Relaxed structures: amorphous SiO2/HfO2 with an oxide layer of 75% Dy and 25% Mo

Each slab has the added oxide between SiO2 below and HfO2 above. Learned potentials melted, quenched and relaxed it. DFT then relaxed only its middle, for up to 12 steps.

A slab (Dy6Hf24Mo2O111Si24), relaxed in r2SCAN:
167
Lattice="10.5 0 0 0 10.5 0 0 0 30" pbc="T T F"
O 3.003 5.303 5.431
O 2.218 7.992 5.464
O 0.328 6.162 5.664
O 0.389 10.054 5.701
O 3.007 0.001 5.994
O 3.948 2.685 5.984
Si 1.937 6.441 5.969
O 8.006 0.011 6.122
O 5.602 4.932 6.211
O 9.13 8.247 6.19
Si 1.809 9.397 6.226
Si 4.059 4.326 6.277
O 8.254 5.712 6.428
Si 9.542 6.713 6.542
Si 9.46 9.825 6.485
Si 3.913 1.186 6.703
O 5.473 0.71 6.859
Si 6.841 5.403 7.208
Si 6.946 0.243 7.365
O 2.064 6.485 7.594
O 3.537 4.511 7.757
O 1.465 8.93 7.789
O 6.519 6.773 8.031
O 9.767 10.467 7.975
O 3.166 1.264 8.149
O 10.076 6.903 8.068
O 6.835 9.361 8.235
O 7.665 1.368 8.316
O 7.048 4.171 8.263
Si 1.074 7.456 8.429
Si 9.141 1.09 8.991
Si 6.793 7.977 9.09
O 10.055 2.446 9.227
Si 3.004 4.319 9.286
O 1.344 4.416 9.401
Si 3.216 1.313 9.776
Si 7.547 4.311 9.855
O 3.523 2.931 9.979
Si 0.007 3.724 10.046
O 9.188 4.69 10.018
O 1.18 7.519 10.02
O 8.141 7.903 10.046
O 3.557 5.598 10.121
O 5.542 8.241 10.062
O 4.152 0.083 10.316
O 8.954 0.367 10.401
O 1.755 1.091 10.488
O 7.288 2.875 10.541
O 6.721 5.439 10.682
Si 4.67 9.202 11.068
O 3.441 8.098 11.311
O 0.43 3.173 11.514
Si 3.62 6.482 11.467
Si 0.894 6.972 11.455
Si 8.446 7.922 11.635
Si 1.136 1.724 11.865
Si 8.871 0.416 11.997
O 9.955 7.248 11.973
Si 6.811 2.653 12.113
O 2.062 6.213 12.169
O 5.318 2.196 12.305
O 4.894 6.094 12.347
Si 6.504 5.62 12.395
O 8.513 9.364 12.382
O 10.394 0.767 12.506
O 7.412 7.046 12.478
O 5.405 9.435 12.451
O 7.867 1.484 12.625
O 7.133 4.144 12.778
O 2.116 1.704 13.086
O 3.276 4.128 14.102
Dy 4.165 2.032 14.161
O 6.289 5.963 14.257
Dy 5.951 8.318 14.251
O 0.774 3.642 14.662
Dy 0.507 1.32 14.873
O 5.765 3.323 15.043
O 9.028 2.211 15.39
O 9.546 6.805 15.427
O 10.308 9.618 15.445
O 5.314 0.679 15.53
Mo 2.232 4.485 15.478
Si 5.999 4.862 15.487
O 2.247 6.264 15.523
O 4.303 8.651 15.506
O 2.55 0.929 15.56
Dy 9.392 4.309 15.821
O 7.532 8.831 15.772
Mo 9.255 8.373 16.127
O 4.773 5.523 16.303
Dy 6.995 1.851 16.412
O 7.299 4.676 16.497
O 3.124 3.481 16.699
Hf 3.755 10.457 16.763
Hf 3.773 7.232 16.87
O 0.682 4.494 16.968
O 2.683 8.83 17.588
O 8.246 0.578 17.918
O 9.206 8.284 17.907
O 5.785 2.896 18.077
O 8.924 3.072 18.074
O 5.303 7.866 18.084
O 5.33 0.246 18.191
O 2.916 5.955 18.167
O 2.449 0.728 18.377
O 9.086 5.588 18.405
Dy 7.028 9.304 18.36
Hf 4.033 4.125 18.49
Hf 7.346 4.29 18.747
O 5.655 5.374 18.747
Hf 0.085 4.093 18.791
O 2.062 3.799 19.223
Hf 2.223 9.382 19.535
Hf 8.817 1.411 19.649
O 0.776 7.802 19.694
Hf 5.56 1.404 19.847
O 0.106 2.401 19.9
Hf 9.153 6.88 19.921
O 7.335 7.8 19.909
Hf 2.115 1.826 20.026
O 4.043 2.68 19.984
Hf 2.143 6.294 19.985
Hf 5.395 6.923 19.955
O 7.303 2.64 20.058
O 3.523 7.868 20.121
O 7.293 0.065 20.325
O 0.738 0.012 20.371
O 7.642 5.346 20.446
O 0.275 5.385 20.395
O 3.742 0.115 20.47
O 3.937 5.345 20.461
O 5.65 6.543 22.05
O 9.153 6.54 22.048
O 2.146 1.292 22.067
O 5.643 1.293 22.064
O 9.144 1.294 22.064
O 2.146 6.54 22.051
O 2.15 4.01 22.25
O 5.648 4.013 22.242
O 9.148 4.012 22.248
O 2.148 9.265 22.255
O 5.646 9.266 22.258
O 9.149 9.266 22.252
Hf 0.399 5.127 22.53
Hf 3.898 5.129 22.529
Hf 7.398 5.131 22.529
Hf 0.398 10.381 22.546
Hf 7.398 10.382 22.547
Hf 3.897 10.382 22.55
Hf 2.148 2.545 23.649
Hf 5.647 2.548 23.644
Hf 9.146 2.546 23.646
Hf 2.147 7.788 23.638
Hf 5.649 7.791 23.64
Hf 9.15 7.789 23.636
O 0.394 1.247 24.021
O 3.899 1.25 24.024
O 7.396 1.252 24.02
O 0.398 6.491 24.006
O 3.901 6.497 24.002
O 7.401 6.498 24.002
O 0.398 3.69 24.064
O 3.899 3.694 24.064
O 7.395 3.696 24.062
O 0.398 8.934 24.068
O 3.894 8.937 24.073
O 7.401 8.938 24.068

A slab (Dy6Hf24Mo2O111Si24), relaxed in r2SCAN:
167
Lattice="10.5 0 0 0 10.5 0 0 0 29" pbc="T T F"
O 7.656 1.917 5.136
O 2.867 2.865 5.1
O 5.545 3.432 5.067
O 0.218 3.483 5.062
O 0.972 0.906 5.198
O 0.403 8.743 5.255
O 8.999 10.304 5.255
O 10.279 6.094 5.372
O 8.203 4.44 5.471
Si 1.363 2.436 5.589
Si 7.058 3.302 5.683
Si 9.795 4.607 5.822
O 2.228 7.192 5.785
Si 0.024 10.211 5.777
Si 4.264 2.882 5.946
Si 7.805 0.562 6
Si 0.621 7.326 5.995
O 6.435 10.212 5.996
O 4.045 9.175 6.245
O 4.459 1.349 6.475
Si 3.308 7.849 6.794
Si 5.028 10.358 6.778
O 4.31 6.599 7.084
O 1.403 2.57 7.21
O 4.238 3.925 7.204
O 6.815 3.069 7.254
O 10.083 4.404 7.434
O 0.079 10.281 7.414
O 8.265 0.832 7.545
O 2.075 5.135 7.615
O 0.199 7.421 7.58
Si 3.682 5.298 7.837
Si 1.043 3.939 8.01
O 2.537 8.238 8.182
O 5.268 10.115 8.357
Si 9.358 0.05 8.466
O 8.817 9.059 8.794
Si 6.761 3.255 8.891
Si 1.156 7.739 8.856
O 6.799 4.846 9.167
O 3.996 5.39 9.413
O 0.94 3.689 9.531
O 5.342 2.7 9.636
O 8.101 2.71 9.638
O 1.312 6.428 9.807
Si 5.753 9.739 9.834
O 9.708 0.801 9.852
O 6.6 8.353 9.866
Si 8.193 8.262 10.035
O 0.771 8.875 9.985
O 8.437 6.671 10.078
O 6.816 0.285 10.416
Si 7.314 5.58 10.529
Si 9.028 1.992 10.774
O 4.5 9.552 10.825
O 2.677 2.434 10.947
Si 4.455 5.671 10.945
Si 4.387 2.745 10.978
Si 1.263 3.332 11.029
O 5.93 6.259 11.145
Si 1.674 6.259 11.381
O 9.015 8.796 11.402
O 10.436 2.565 11.494
Si 0.155 8.761 11.516
O 7.931 4.612 11.619
O 3.264 6.563 11.616
O 4.485 4.199 11.662
Dy 2.991 0.05 11.831
O 1.446 4.717 11.847
O 4.719 1.551 11.994
O 8.181 1.804 12.148
O 0.733 7.339 12.157
O 0.84 9.906 12.418
Dy 6.542 0.423 12.499
Dy 7.738 3.766 13.517
O 3.378 9.761 13.729
O 8.014 6.487 13.938
O 6.648 9.123 13.96
O 6.465 1.912 14.2
O 5.977 4.76 14.637
O 9.521 8.746 14.608
Mo 7.932 8.034 14.665
Dy 1.33 9.489 14.678
O 9.414 3.387 14.809
O 4.625 6.962 15.476
Dy 4.549 9.266 15.547
Si 6.605 1.625 15.752
O 1.959 7.796 15.809
Mo 4.963 5.306 15.94
O 0.438 0.522 16.034
O 3.536 4.284 15.969
O 8.118 0.928 16.066
Hf 9.784 2.112 16.153
O 2.87 10.445 16.176
O 7.346 7.806 16.384
O 5.811 0.422 16.496
O 6.609 3.013 16.598
O 0.738 2.567 17.546
Hf 1.874 0.718 17.607
O 5.963 5.389 17.554
Hf 2.303 7.58 17.652
O 4.055 8.691 17.75
O 3.522 5.927 17.941
O 8.79 2.372 18.007
O 8.95 9.306 18.035
Hf 7.58 0.452 18.092
O 3.281 2.168 18.089
Dy 2.212 4.158 18.067
O 8.443 5.679 18.222
Hf 7.263 3.872 18.345
O 0.87 6.237 18.337
Hf 7.649 7.638 18.389
O 1.307 9.194 18.398
O 6.537 9.444 18.799
O 6.399 1.787 18.981
O 0.802 0.762 19.541
Hf 4.735 5.751 19.531
Hf 4.588 2.28 19.597
Hf 10.126 2.372 19.579
Hf 9.963 5.626 19.575
O 6.104 7.229 19.62
Hf 4.726 9.046 19.558
Hf 10.193 9.503 19.581
O 0.706 4.019 19.736
O 5.886 4.069 19.736
O 3.853 0.38 20.016
O 8.774 0.529 19.98
O 3.433 4.047 20.011
O 9.092 7.57 19.974
O 8.665 3.932 20.059
O 3.488 7.472 20.093
O 4.699 2.242 21.703
O 9.95 2.243 21.705
O 4.702 5.744 21.705
O 9.952 5.743 21.706
O 4.701 9.242 21.705
O 9.951 9.242 21.704
O 2.172 2.241 21.899
O 7.423 2.24 21.898
O 2.172 5.739 21.9
O 7.423 5.739 21.9
O 2.173 9.238 21.9
O 7.422 9.24 21.9
Hf 3.286 0.49 22.187
Hf 8.536 0.49 22.187
Hf 3.286 3.989 22.188
Hf 8.538 3.989 22.188
Hf 3.287 7.489 22.189
Hf 8.537 7.491 22.189
Hf 0.7 2.238 23.288
Hf 5.95 2.238 23.288
Hf 0.701 5.738 23.291
Hf 5.951 5.738 23.29
Hf 0.701 9.237 23.29
Hf 5.951 9.238 23.288
O 1.846 0.488 23.711
O 4.654 0.493 23.661
O 7.096 0.488 23.711
O 9.905 0.492 23.662
O 1.847 3.988 23.714
O 4.655 3.992 23.66
O 7.096 3.988 23.713
O 9.904 3.992 23.662
O 1.845 7.486 23.713
O 4.654 7.492 23.664
O 7.095 7.487 23.712
O 9.904 7.494 23.664

A slab (Dy6Hf24Mo2O111Si24), relaxed in r2SCAN:
167
Lattice="10.5 0 0 0 10.5 0 0 0 29" pbc="T T F"
O 1.528 5.65 5.162
O 10.086 7.745 5.261
O 7.409 8.107 5.35
O 4.692 8.739 5.303
O 2.846 0.21 5.411
O 0.362 1.265 5.437
O 2.357 2.89 5.364
O 3.949 4.829 5.787
Si 0.961 7.053 5.844
O 2.122 8.178 5.782
O 8.904 10.155 5.831
Si 1.901 1.433 5.925
Si 2.369 4.428 5.917
Si 8.849 8.543 5.983
Si 3.306 9.261 6.009
O 8.444 2.309 6.063
O 6.804 4.389 6.076
Si 5.981 8.136 6.113
Si 9.491 1.085 6.283
Si 5.364 5.053 6.557
O 5.612 6.641 6.597
Si 8.04 3.655 6.886
O 9.398 4.539 7.138
O 1.598 4.3 7.373
O 0.579 6.617 7.361
O 6.166 9.104 7.421
O 1.927 1.31 7.558
O 8.875 8.168 7.557
O 3.611 9.394 7.609
O 9.86 1.13 7.87
Si 0.256 5.11 7.876
O 5.057 4.369 7.988
O 7.438 3.297 8.363
Si 4.966 9.235 8.5
Si 0.757 1.27 8.675
Si 6.086 3.786 9.122
Si 8.781 8.264 9.16
O 4.584 7.803 9.334
O 0.846 2.666 9.532
O 0.208 5.282 9.494
O 5.282 2.494 9.713
O 7.611 7.353 9.702
O 5.311 10.237 9.681
O 0.693 0.128 9.813
O 10.218 7.815 9.761
O 8.668 9.765 9.774
O 6.454 4.783 10.303
Si 0.527 6.614 10.407
O 2.078 7.129 10.364
Si 3.579 7.595 10.601
O 2.595 4.457 10.655
Si 9.81 10.453 10.695
Si 1.727 3.069 10.813
O 2.922 1.958 10.964
Si 4.524 2.238 11.096
O 9.18 1.327 11.229
Si 5.107 9.899 11.272
Dy 6.766 6.544 11.381
O 3.714 9.009 11.411
O 4.274 6.318 11.483
Si 3.645 4.826 11.833
O 5.119 0.931 11.852
O 0.073 6.294 11.922
O 4.716 3.605 12.001
O 6.239 8.97 11.95
O 10.299 9.599 11.999
O 0.826 3.263 12.171
Dy 9.164 2.759 12.677
O 8.509 4.985 12.776
O 8.775 7.656 13.013
O 2.879 4.73 13.257
Si 9.623 6.169 13.306
Si 9.763 8.986 13.38
O 6.143 6.431 13.687
O 2.522 2.068 13.97
Dy 6.782 9.136 14.046
O 4.533 10.24 13.969
O 0.581 5.503 14.126
Mo 1.48 3.849 14.207
O 8.772 9.974 14.2
O 7.425 2.818 14.265
O 0.446 8.376 14.28
O 10.484 2.946 14.514
Hf 7.431 4.882 14.669
Mo 3.623 0.935 14.832
O 8.95 6.085 14.934
O 3.564 6.849 14.865
Si 5.118 6.606 14.993
O 4.759 2.067 15.623
Dy 1.558 7.183 15.566
O 5.85 7.917 15.699
O 6.449 0.039 15.821
O 5.671 5.251 15.753
O 2.123 4.143 15.877
O 2.655 10.427 15.909
Hf 6.856 1.98 16.041
O 7.87 3.981 16.498
O 8.26 1.306 17.345
Hf 5.685 9.226 17.25
O 3.817 8.223 17.447
O 0.908 8.524 17.372
O 0.678 5.972 17.476
Dy 9.559 9.94 17.594
O 0.93 0.649 17.759
O 7.817 6.275 17.778
O 7.619 8.998 17.765
O 4.348 0.216 17.856
Dy 6.136 4.78 17.898
Hf 9.29 4.85 17.901
O 4.017 5.531 17.87
O 5.893 2.566 18.024
Hf 2.235 4.621 17.958
Hf 2.48 9.746 17.996
O 0.357 3.545 18.346
O 2.839 2.939 18.822
O 8.083 3.762 19.07
Hf 4.394 1.639 19.195
Hf 7.737 1.865 19.217
Hf 4.105 7.113 19.212
Hf 0.666 7.311 19.201
O 5.735 8.36 19.163
Hf 0.917 1.873 19.252
Hf 7.678 7.56 19.262
O 9.555 8.517 19.338
O 2.41 8.388 19.544
O 9.54 0.917 19.648
O 2.575 0.592 19.731
O 2.283 5.809 19.684
O 9.594 5.926 19.675
O 6.116 0.75 19.813
O 5.943 5.939 19.756
O 0.753 1.863 21.379
O 4.254 1.861 21.381
O 7.756 1.864 21.381
O 0.756 7.111 21.379
O 4.254 7.112 21.376
O 7.754 7.114 21.378
O 0.758 4.585 21.575
O 4.256 4.585 21.576
O 7.756 4.587 21.574
O 0.76 9.836 21.577
O 4.257 9.835 21.576
O 7.756 9.837 21.575
Hf 9.508 0.45 21.863
Hf 2.509 0.45 21.866
Hf 6.007 0.451 21.866
Hf 2.507 5.7 21.863
Hf 6.006 5.7 21.862
Hf 9.507 5.7 21.861
Hf 0.757 3.113 22.964
Hf 4.257 3.115 22.965
Hf 7.757 3.115 22.964
Hf 0.758 8.363 22.963
Hf 4.256 8.362 22.963
Hf 7.755 8.364 22.963
O 2.505 1.822 23.336
O 6.006 1.822 23.336
O 9.507 1.818 23.336
O 2.509 7.071 23.333
O 6.005 7.07 23.333
O 9.505 7.068 23.333
O 2.507 4.263 23.393
O 6.007 4.262 23.39
O 9.507 4.259 23.386
O 2.507 9.512 23.395
O 6.006 9.511 23.391
O 9.507 9.508 23.387

A slab (Dy6Hf24Mo2O111Si24), relaxed in r2SCAN:
167
Lattice="10.5 0 0 0 10.5 0 0 0 30" pbc="T T F"
O 2.196 9.582 5.421
O 3.457 1.497 5.56
O 4.907 9.695 5.579
O 2.229 6.995 5.706
O 3.56 4.339 5.803
O 10.252 8.343 5.936
Si 3.481 10.419 5.991
Si 1.383 8.343 6.14
O 7.583 8.795 6.191
Si 3.714 2.834 6.49
Si 2.72 5.62 6.47
O 10.402 2.577 6.701
Si 6.082 9.27 6.656
O 9.355 0.16 6.776
O 1.267 4.969 6.79
Si 9.071 9.065 6.847
O 5.261 2.635 7.01
O 6.335 0.138 7.471
Si 0.986 3.529 7.465
O 5.471 8.047 7.52
Si 9.438 1.567 7.557
O 2.467 2.821 7.587
O 3.37 10.364 7.632
O 7.912 2.169 7.71
O 3.667 6.087 7.716
O 1.453 8.596 7.746
Si 6.341 1.71 7.826
O 9.073 8.654 8.436
Si 4.519 7.212 8.528
Si 2.511 9.425 8.649
O 0.241 3.894 8.838
O 10.253 1.353 8.951
O 9.43 6.233 9.176
O 3.45 8.221 9.239
O 5.794 1.857 9.331
O 5.521 6.57 9.625
Si 9.236 7.726 9.729
Si 9.81 4.776 9.818
O 1.743 10.268 9.772
Si 0.492 0.727 10.239
O 8.391 4.032 10.154
O 7.798 7.918 10.455
Si 5.346 2.081 10.837
Si 6.449 7.109 10.843
O 0 7.902 10.761
O 1.161 1.987 11.019
O 3.77 2.3 11.061
O 9.923 0.011 11.17
O -0.001 4.979 11.273
O 6.14 3.362 11.424
Si 7.479 4.242 11.482
O 5.776 0.766 11.669
O 7.006 5.808 11.655
O 5.576 8.044 11.79
Si 2.413 2.449 11.914
O 2.213 4.02 12.264
Si 0.319 7.712 12.351
Si 0.931 4.922 12.602
O 8.3 4.104 12.847
O 1.359 6.509 12.77
O 8.042 1.333 13.035
Si 6.537 0.779 13.084
O 9.347 7.593 13.065
Dy 9.32 10.016 13.076
O 0.935 8.965 13.161
O 2.39 1.593 13.291
Si 5.692 8.406 13.388
O 6.797 9.698 13.447
O 4.261 8.817 13.899
O 0.191 4.491 13.989
Dy 8.112 6.085 13.986
O 5.695 1.716 14.109
O 6.408 7.196 14.13
O 10.46 0.946 14.392
Dy 9.017 2.77 14.457
O 3.826 3.674 14.523
Si 1.59 1.263 14.658
Dy 2.459 8.209 14.715
O 6.973 3.985 15.084
Mo 5.232 3.128 15.257
O 2.09 10.389 15.347
O 2.812 5.977 15.56
O 7.969 1.221 15.847
O 1.515 2.466 15.752
O 5.856 9.92 16.008
Dy 0.988 4.469 16.217
O 9.239 3.991 16.334
O 8.364 6.512 16.293
O 5.154 4.805 16.515
O 8.738 9.221 16.505
O 4.939 2.166 16.685
Si 3.99 5.974 16.673
O 1.427 8.104 16.745
Dy 0.348 10.034 16.686
Mo 7.26 10.405 16.779
Hf 7.511 4.755 16.926
O 4.917 7.286 16.865
Hf 8.752 7.604 17.98
O 3.111 5.94 18.11
O 6.779 0.824 18.296
O 0.394 0.882 18.322
O 0.723 3.784 18.318
O 6.775 3.579 18.447
O 7.035 8.822 18.398
O 3.466 0.912 18.549
O 10.245 6.318 18.63
O 10.365 8.857 18.569
O 3.526 3.416 18.671
O 7.372 6.172 18.664
Hf 5.162 2.171 18.846
Hf 1.625 7.577 18.761
Hf 5.325 7.649 18.794
O 3.501 8.565 18.774
Hf 1.847 2.134 18.948
Hf 0.145 4.795 19.961
Hf 3.429 4.885 20.027
O 5.145 6.03 19.977
Hf 6.882 4.751 20.096
Hf 3.493 10.115 20.116
Hf 7.148 10.176 20.147
Hf 10.415 10.25 20.109
O 8.747 0.818 20.226
O 1.777 6.074 20.224
O 5.29 0.803 20.324
O 8.776 4.121 20.443
O 1.75 0.829 20.483
O 1.664 8.798 20.473
O 5.335 8.793 20.528
O 8.682 8.752 20.547
O 1.747 3.513 20.584
O 5.261 3.519 20.55
O 3.496 4.718 22.216
O 6.999 4.72 22.215
O 10.497 4.72 22.215
O 3.493 9.967 22.196
O 6.996 9.968 22.199
O 10.497 9.968 22.197
O 3.501 2.194 22.405
O 7 2.196 22.407
O 10.498 2.197 22.406
O 3.498 7.442 22.399
O 6.998 7.441 22.398
O 10.497 7.441 22.398
Hf 1.75 3.311 22.701
Hf 5.249 3.31 22.702
Hf 8.749 3.312 22.701
Hf 1.748 8.559 22.681
Hf 5.248 8.559 22.681
Hf 8.748 8.557 22.681
Hf -0.001 0.722 23.784
Hf 3.499 0.72 23.784
Hf 7 0.722 23.786
Hf 3.498 5.979 23.795
Hf 6.997 5.978 23.796
Hf 10.498 5.978 23.794
O 1.749 9.933 24.15
O 5.247 9.933 24.148
O 8.751 9.931 24.149
O 1.749 1.872 24.221
O 5.251 1.871 24.224
O 8.749 1.871 24.223
O 1.746 4.686 24.17
O 5.248 4.687 24.17
O 8.747 4.686 24.17
O 1.747 7.128 24.215
O 5.248 7.129 24.217
O 8.748 7.128 24.216

A slab (Dy6Hf24Mo2O111Si24), relaxed in r2SCAN:
167
Lattice="10.5 0 0 0 10.5 0 0 0 30" pbc="T T F"
O 2.8 1.732 5.367
O 3.78 4.45 5.46
O 2.109 9.531 5.6
O 5.702 6.305 5.715
O 2.849 6.98 5.792
Si 3.501 2.99 6.149
Si 4.111 5.93 6.111
O 8.087 7.658 6.186
Si 2.239 0.499 6.298
Si 1.842 8.138 6.441
O 0.204 7.961 6.498
O 4.866 2.257 6.64
O 8.111 5.045 6.588
Si 7.133 6.383 6.588
O 0.777 1.049 6.725
O 9.102 10.183 6.703
O 8.94 2.442 7.013
Si 9.228 8.556 6.955
Si 9.775 1.052 7.312
O 2.535 3.349 7.414
O 3.264 0.193 7.579
Si 8.142 3.76 7.613
O 4.159 5.885 7.735
O 6.579 3.515 7.891
O 2.259 8.384 8.01
Si 5.511 2.351 8.114
O 6.653 6.576 8.13
O 4.837 8.443 8.144
O 8.918 8.432 8.546
Si 3.508 9.333 8.473
Si 5.133 6.892 8.578
O 6.283 1.079 8.76
O 9.939 0.973 8.932
Si 2.794 3.078 8.983
O 8.663 4.085 9.124
O 4.367 2.756 9.183
O 1.879 1.819 9.332
O 3.232 9.555 10.048
Si 0.511 1.431 10.057
O 2.398 4.227 10.059
Si 8.505 8.673 10.072
O 4.97 6.833 10.177
Si 6.939 0.93 10.25
O 7.895 10.149 10.27
Si 8.829 3.421 10.608
O 7.689 2.268 10.693
O 7.411 7.636 10.651
O 10.286 2.655 10.804
O 9.844 8.471 10.923
O 1.028 0.274 11.07
O 5.772 0.713 11.338
Si 5.991 7.364 11.341
Si 2.335 9.872 11.367
Si 2.636 4.18 11.674
O 8.793 4.439 11.82
O 4.213 4.421 11.938
O 5.425 8.704 12.059
O 2.271 2.671 12.242
O 1.645 8.593 12.163
O 3.49 10.469 12.348
Si 10.42 8.47 12.421
Si 5.11 10.249 12.421
O 1.701 5.206 12.486
O 6.071 6.228 12.455
Si 5.028 5.175 13.123
O 10.383 7.023 13.123
O 9.888 9.66 13.338
Dy 10.118 4.873 13.408
Si 1.982 2.204 13.761
Dy 2.183 6.979 13.842
O 5.967 4.118 13.918
O 5.438 0.17 13.953
O 1.72 0.601 14.01
O 3.994 5.884 14.121
O 0.704 2.977 14.379
O 3.388 2.241 14.642
O 3.391 8.946 14.641
Mo 3.422 0.131 15.066
O 8.921 4.181 15.287
O 7.431 6.534 15.251
Dy 0.054 10.175 15.279
O 0.929 5.575 15.45
O 0.823 8.167 15.378
Hf 6.991 4.388 15.523
Dy 6.808 0.526 15.772
O 8.513 9.237 15.886
O 5.946 8.708 16.077
O 4.641 0.742 16.279
O 6.435 2.629 16.262
Si 0.589 6.896 16.326
O 2.215 0.043 16.426
Mo 7.426 7.893 16.352
O 9.384 1.262 16.523
Dy 4.157 3.159 16.546
Dy 0.044 3.296 16.507
O 5.481 5.12 16.746
O 9.593 6.83 17.011
O 2.021 2.562 17.192
O 1.717 7.106 17.474
O 7.151 0.047 17.931
O 7.223 7.253 18.12
Hf 2.261 0.98 18.416
Hf 9.051 0.827 18.541
O 4.25 2.184 18.536
O 0.474 10.329 18.484
O 3.761 4.761 18.58
O 7.449 4.807 18.642
Hf 5.616 5.877 18.551
O 0.439 5.119 18.708
O 3.874 10.219 18.655
O 10.083 2.565 18.803
Hf 9.099 6.129 18.853
Hf 2.377 6.26 19.063
Hf 5.731 0.866 19.168
O 4.291 7.292 19.176
O 7.59 1.948 19.405
O 9.633 7.615 19.894
O 2.081 2.413 20.009
Hf 3.84 3.453 20.189
Hf 0.473 3.698 20.177
O 1.991 7.8 20.236
Hf 3.745 9.001 20.215
Hf 0.333 9.172 20.209
Hf 7.226 3.638 20.295
O 5.59 4.985 20.498
O 9.317 10.473 20.522
O 5.535 2.422 20.618
O 9.107 4.714 20.62
O 2.135 10.29 20.633
O 2.161 4.915 20.682
O 5.477 10.101 20.658
O 0.359 3.799 22.322
O 3.859 3.798 22.318
O 7.359 3.797 22.32
O 0.358 9.048 22.318
O 3.86 9.046 22.319
O 7.359 9.047 22.319
O 0.359 1.075 22.515
O 3.86 1.074 22.514
O 7.36 1.075 22.516
O 0.361 6.326 22.512
O 3.86 6.325 22.516
O 7.361 6.324 22.516
Hf 2.109 5.212 22.804
Hf 5.609 5.212 22.804
Hf 9.11 5.212 22.803
Hf 2.108 10.462 22.801
Hf 5.61 10.461 22.803
Hf 9.108 10.463 22.803
Hf 0.36 2.548 23.904
Hf 3.86 2.548 23.902
Hf 7.359 2.549 23.904
Hf 0.36 7.797 23.901
Hf 3.86 7.798 23.903
Hf 7.361 7.797 23.903
O 2.109 1.401 24.326
O 5.609 1.402 24.327
O 9.11 1.403 24.328
O 2.112 3.842 24.276
O 5.605 3.842 24.276
O 9.106 3.844 24.278
O 2.108 6.652 24.328
O 5.61 6.652 24.328
O 9.112 6.651 24.328
O 2.108 9.092 24.274
O 5.609 9.092 24.276
O 9.108 9.092 24.276
